Relaxed structures: P-6m2 WC(10-10) on I4/mmm La2O2Te(103)

9 cells of WC(10-10) on 2 of La2O2Te(103), with [1-213] along [010]; the film is strained by +4.6% and −4.6% in the plane and −0.1% along its normal. The learned potential PET-MAD placed the film on the substrate, for up to three pairs of terminations. DFT then relaxed up to 6 Å on each side of the interface, with the rest of the substrate held and the rest of the film rigid, and the same atoms of each slab alone.

The interface (45 C, 28 La, 28 O, 14 Te and 45 W atoms), relaxed in r2SCAN+rVV10:
160
Lattice="4.113 0 0 0 17.9745 0 0 0 46.08" pbc="T T F"
O 2.058 4.047 7.077
O 0.001 13.034 7.077
La 2.054 1.771 7.747
Te 2.05 7.929 7.743
La 4.11 10.758 7.747
Te 4.106 16.917 7.743
La 4.107 4.905 7.777
La 2.051 13.893 7.777
O 4.112 2.67 8.492
O 2.056 11.657 8.492
O 2.057 1.33 10.005
O 0.001 10.317 10.005
La 4.111 7.998 10.611
La 2.054 16.985 10.611
Te 2.057 5.098 10.687
Te 0 14.085 10.687
La 4.112 2.172 10.843
La 2.055 11.16 10.843
O 2.056 8.901 11.468
O 0 17.889 11.468
O 0 7.506 12.947
O 2.057 16.493 12.947
La 0 5.225 13.622
La 2.057 14.212 13.622
Te 2.057 2.307 13.695
Te 0 11.294 13.695
La 2.057 8.375 13.768
La 0 17.363 13.768
O 2.057 6.094 14.443
O 0 15.082 14.443
O 0 4.683 15.938
O 2.057 13.67 15.938
La 0 2.402 16.613
La 2.057 11.389 16.613
Te 0 8.47 16.686
Te 2.057 17.458 16.686
La 2.057 5.552 16.759
La 0 14.539 16.759
O 2.057 3.271 17.433
O 0 12.258 17.433
O 0 1.859 18.929
O 2.057 10.846 18.929
La 2.057 8.565 19.604
La 0 17.553 19.604
La 2.057 2.728 19.75
Te 0 5.647 19.677
La 0 11.716 19.75
Te 2.057 14.634 19.677
O 2.057 0.447 20.424
O 0 9.435 20.424
O 2.068 7.996 21.896
O 4.104 17.056 21.945
Te 2.049 11.807 22.581
La 4.086 14.723 22.625
La 2.083 5.77 22.664
La 0.012 8.922 22.722
La 2.048 17.871 22.735
Te 0.031 2.764 22.878
O 0.027 6.623 23.435
O 2.03 15.667 23.417
O 4.055 14.246 24.882
O 2.108 5.215 24.995
Te 2.045 8.983 25.512
La 4.036 11.878 25.563
La 2.178 3.023 25.72
La 0.037 6.338 25.802
La 2.011 14.976 25.79
Te 0.222 0.217 26.017
O 1.977 12.69 25.962
O 0.108 3.953 26.781
C 0.546 0.044 28.223
C 0.095 4.067 28.209
C 2.364 2.113 28.29
C 1.926 6.008 28.293
C 3.794 7.992 28.326
C 1.025 14.071 28.348
C 2.84 16.027 28.315
C 1.467 10.063 28.399
C 3.366 12.027 28.382
W 2.612 0.045 28.972
W 0.337 2.061 29.005
W 1.721 8.034 28.98
W 3.565 10.046 29.012
W 1.269 12.045 29.026
W 3.095 14.036 29.035
W 0.794 16.009 29.032
W 2.161 4.079 29.053
W 3.983 6.087 29.068
C 3.533 1.058 30.672
C 1.238 3.056 30.697
C 3.084 5.052 30.722
C 0.818 7.056 30.713
C 2.638 9.039 30.695
C 0.346 11.044 30.717
C 2.174 13.045 30.72
C 3.992 15.048 30.725
C 1.711 17.049 30.687
W 1.478 1.063 31.515
W 3.311 3.054 31.527
W 1.031 5.052 31.538
W 2.862 7.05 31.538
W 0.579 9.043 31.529
W 2.405 11.042 31.533
W 0.114 13.046 31.538
W 1.934 15.05 31.534
W 3.758 17.048 31.522
C 0.571 0.061 33.215
C 2.399 2.058 33.215
C 0.114 4.055 33.215
C 1.942 6.053 33.215
C 3.77 8.05 33.215
C 1.485 10.047 33.215
C 3.313 12.044 33.215
C 1.028 14.041 33.215
C 2.856 16.038 33.215
W 2.626 0.064 34.04
W 0.341 2.061 34.04
W 2.169 4.058 34.04
W 3.997 6.056 34.04
W 1.712 8.053 34.04
W 3.54 10.05 34.04
W 1.255 12.047 34.04
W 3.083 14.044 34.04
W 0.798 16.041 34.04
C 3.538 1.061 35.725
C 1.253 3.058 35.725
C 3.081 5.056 35.725
C 0.796 7.053 35.725
C 2.624 9.05 35.725
C 0.339 11.047 35.725
C 2.167 13.044 35.725
C 3.995 15.041 35.725
C 1.71 17.038 35.725
W 1.484 1.064 36.569
W 3.312 3.061 36.569
W 1.027 5.058 36.569
W 2.855 7.055 36.569
W 0.57 9.052 36.569
W 2.398 11.049 36.569
W 0.113 13.047 36.569
W 1.941 15.044 36.569
W 3.769 17.041 36.569
C 0.566 0.066 38.281
C 2.393 2.063 38.281
C 0.108 4.06 38.281
C 1.937 6.057 38.281
C 3.764 8.055 38.281
C 1.48 10.052 38.281
C 3.308 12.049 38.281
C 1.022 14.046 38.281
C 2.85 16.043 38.281
W 2.624 0.068 38.996
W 0.339 2.065 38.996
W 2.167 4.062 38.996
W 3.995 6.059 38.996
W 1.71 8.057 38.996
W 3.538 10.054 38.996
W 1.253 12.051 38.996
W 3.081 14.048 38.996
W 0.796 16.045 38.996

The strained slab of P-6m2 WC(10-10) alone (45 C and 45 W atoms), relaxed in r2SCAN+rVV10:
90
Lattice="4.113 0 0 0 17.9745 0 0 0 24" pbc="T T F"
C 0.575 0.038 6.682
C 2.403 2.035 6.682
C 0.118 4.033 6.682
C 1.946 6.03 6.682
C 3.774 8.027 6.682
C 1.489 10.024 6.682
C 3.317 12.021 6.682
C 1.032 14.018 6.682
C 2.86 16.016 6.682
W 2.632 0.038 7.29
W 0.347 2.036 7.29
W 2.175 4.033 7.29
W 4.003 6.03 7.29
W 1.718 8.027 7.29
W 3.546 10.024 7.29
W 1.261 12.021 7.29
W 3.089 14.019 7.29
W 0.804 16.016 7.29
C 3.546 1.037 9.006
C 1.261 3.034 9.006
C 3.089 5.031 9.006
C 0.804 7.028 9.006
C 2.632 9.025 9.006
C 0.347 11.022 9.006
C 2.175 13.02 9.006
C 4.003 15.017 9.006
C 1.718 17.014 9.006
W 1.489 1.037 9.818
W 3.317 3.034 9.818
W 1.032 5.031 9.818
W 2.86 7.028 9.818
W 0.575 9.025 9.818
W 2.403 11.023 9.818
W 0.118 13.02 9.818
W 1.946 15.017 9.818
W 3.774 17.014 9.818
C 0.576 0.037 11.501
C 2.404 2.034 11.501
C 0.119 4.031 11.501
C 1.947 6.029 11.501
C 3.775 8.026 11.501
C 1.49 10.023 11.501
C 3.318 12.02 11.501
C 1.033 14.017 11.501
C 2.861 16.014 11.501
W 2.631 0.04 12.326
W 0.346 2.037 12.326
W 2.174 4.034 12.326
W 4.002 6.032 12.326
W 1.717 8.029 12.326
W 3.545 10.026 12.326
W 1.26 12.023 12.326
W 3.088 14.02 12.326
W 0.803 16.017 12.326
C 3.543 1.037 14.011
C 1.258 3.034 14.011
C 3.086 5.031 14.011
C 0.801 7.029 14.011
C 2.629 9.026 14.011
C 0.344 11.023 14.011
C 2.172 13.02 14.011
C 4 15.017 14.011
C 1.715 17.015 14.011
W 1.488 1.04 14.855
W 3.316 3.037 14.855
W 1.031 5.034 14.855
W 2.859 7.031 14.855
W 0.574 9.028 14.855
W 2.402 11.025 14.855
W 0.117 13.023 14.855
W 1.945 15.02 14.855
W 3.773 17.017 14.855
C 0.57 0.042 16.567
C 2.398 2.039 16.567
C 0.113 4.036 16.567
C 1.941 6.033 16.567
C 3.769 8.031 16.567
C 1.484 10.028 16.567
C 3.312 12.025 16.567
C 1.027 14.022 16.567
C 2.855 16.019 16.567
W 2.628 0.044 17.282
W 0.343 2.041 17.282
W 2.171 4.038 17.282
W 3.999 6.035 17.282
W 1.714 8.033 17.282
W 3.542 10.03 17.282
W 1.257 12.027 17.282
W 3.085 14.024 17.282
W 0.8 16.021 17.282
